Relaxed crystal structures

Li4CuHgO4 (Pmm2), relaxed in r2SCAN:
{"group": "Pmm2", "cell": {"a": 3.431, "b": 3.071, "c": 10.694}, "sites": [["Cu", "1b", 0, 0.5, 0], ["O", "1a", 0, 0, 0.1205], ["Li", "1c", 0.5, 0, 0.2048], ["Li", "1b", 0, 0.5, 0.2307], ["O", "1d", 0.5, 0.5, 0.3237], ["Li", "1b", 0, 0.5, 0.4326], ["Li", "1c", 0.5, 0, 0.434], ["O", "1a", 0, 0, 0.5215], ["Hg", "1a", 0, 0, 0.7059], ["O", "1a", 0, 0, 0.8903]]}

Li4CuZnO4 (Imm2), relaxed in r2SCAN:
{"group": "Imm2", "cell": {"a": 3.36, "b": 2.992, "c": 18.747}, "sites": [["Cu", "2b", 0, 0.5, 0], ["O", "2a", 0, 0, 0.0699], ["Li", "2b", 0, 0.5, 0.6211], ["Li", "2b", 0, 0.5, 0.1319], ["O", "2a", 0, 0, 0.6878], ["Li", "2b", 0, 0.5, 0.2445], ["Li", "2b", 0, 0.5, 0.7556], ["O", "2a", 0, 0, 0.3063], ["Zn", "2b", 0, 0.5, 0.376], ["O", "2a", 0, 0, 0.9322]]}

Li4CuZnO4 (Pmm2), relaxed in r2SCAN:
{"group": "Pmm2", "cell": {"a": 3.363, "b": 2.995, "c": 18.748}, "sites": [["O", "1a", 0, 0, 0], ["Li", "1c", 0.5, 0, 0.0568], ["Li", "1b", 0, 0.5, 0.0676], ["O", "1d", 0.5, 0.5, 0.1178], ["Cu", "1c", 0.5, 0, 0.1883], ["O", "1d", 0.5, 0.5, 0.2573], ["Li", "1b", 0, 0.5, 0.2975], ["Li", "1c", 0.5, 0, 0.3288], ["O", "1a", 0, 0, 0.3687], ["Zn", "1b", 0, 0.5, 0.4373], ["O", "1d", 0.5, 0.5, 0.4941], ["Zn", "1c", 0.5, 0, 0.5605], ["O", "1a", 0, 0, 0.6252], ["Li", "1c", 0.5, 0, 0.6835], ["Li", "1b", 0, 0.5, 0.688], ["O", "1d", 0.5, 0.5, 0.742], ["Cu", "1c", 0.5, 0, 0.8126], ["O", "1d", 0.5, 0.5, 0.8823], ["Li", "1b", 0, 0.5, 0.9332], ["Li", "1c", 0.5, 0, 0.9442]]}

Li4CuZnO4 (Pmm2), relaxed in r2SCAN:
{"group": "Pmm2", "cell": {"a": 3.42, "b": 2.999, "c": 18.523}, "sites": [["Cu", "1b", 0, 0.5, 0], ["O", "1a", 0, 0, 0.0698], ["Li", "1c", 0.5, 0, 0.109], ["Li", "1b", 0, 0.5, 0.1425], ["O", "1d", 0.5, 0.5, 0.1805], ["Cu", "1c", 0.5, 0, 0.2511], ["O", "1d", 0.5, 0.5, 0.321], ["Li", "1b", 0, 0.5, 0.3603], ["Li", "1c", 0.5, 0, 0.3936], ["O", "1a", 0, 0, 0.4323], ["Zn", "1b", 0, 0.5, 0.5016], ["O", "1d", 0.5, 0.5, 0.5574], ["Zn", "1c", 0.5, 0, 0.6245], ["O", "1a", 0, 0, 0.6861], ["Li", "1b", 0, 0.5, 0.7398], ["Li", "1c", 0.5, 0, 0.7569], ["O", "1d", 0.5, 0.5, 0.8122], ["Li", "1b", 0, 0.5, 0.8633], ["Li", "1c", 0.5, 0, 0.8847], ["O", "1a", 0, 0, 0.9289]]}

Li6Cu2Zn3O8 (Pmm2), relaxed in r2SCAN:
{"group": "Pmm2", "cell": {"a": 3.383, "b": 2.988, "c": 18.642}, "sites": [["Cu", "1b", 0, 0.5, 0], ["O", "1a", 0, 0, 0.0695], ["Li", "1c", 0.5, 0, 0.1096], ["Li", "1b", 0, 0.5, 0.1419], ["O", "1d", 0.5, 0.5, 0.1805], ["Cu", "1c", 0.5, 0, 0.2506], ["O", "1d", 0.5, 0.5, 0.3209], ["Li", "1b", 0, 0.5, 0.3723], ["Li", "1c", 0.5, 0, 0.3832], ["O", "1a", 0, 0, 0.439], ["Li", "1c", 0.5, 0, 0.4963], ["Li", "1b", 0, 0.5, 0.5077], ["O", "1d", 0.5, 0.5, 0.558], ["Zn", "1c", 0.5, 0, 0.6285], ["O", "1a", 0, 0, 0.6846], ["Zn", "1b", 0, 0.5, 0.752], ["O", "1d", 0.5, 0.5, 0.8082], ["Zn", "1c", 0.5, 0, 0.8757], ["O", "1a", 0, 0, 0.9312]]}

Li2Cu2Co5O10 (P-3m1), relaxed in r2SCAN:
{"group": "P-3m1", "cell": {"a": 2.812, "c": 24.978}, "sites": [["Co", "1a", 0, 0, 0], ["O", "2d", "1/3", "2/3", 0.0393], ["Cu", "2d", "1/3", "2/3", 0.113], ["O", "2d", "1/3", "2/3", 0.1867], ["Co", "2d", "1/3", "2/3", 0.7741], ["O", "2c", 0, 0, 0.2665], ["Li", "2d", "1/3", "2/3", 0.3197], ["O", "2d", "1/3", "2/3", 0.629], ["Co", "2c", 0, 0, 0.4134], ["O", "2d", "1/3", "2/3", 0.4483]]}

Li4CuZnO4 (Pmm2), relaxed in r2SCAN:
{"group": "Pmm2", "cell": {"a": 6.445, "b": 6.557, "c": 4.564}, "sites": [["O", "1a", 0, 0, 0.0181], ["O", "1c", 0.5, 0, 0.1058], ["O", "1b", 0, 0.5, 0.9581], ["O", "1d", 0.5, 0.5, 0.02], ["O", "4i", 0.2586, 0.2624, 0.5183], ["Cu", "2e", 0.2331, 0, 0.3008], ["Zn", "2g", 0, 0.2329, 0.7497], ["Li", "2f", 0.2043, 0.5, 0.2554], ["Li", "2f", 0.2786, 0.5, 0.7592], ["Li", "2h", 0.5, 0.2817, 0.2835], ["Li", "2h", 0.5, 0.2066, 0.7856]]}
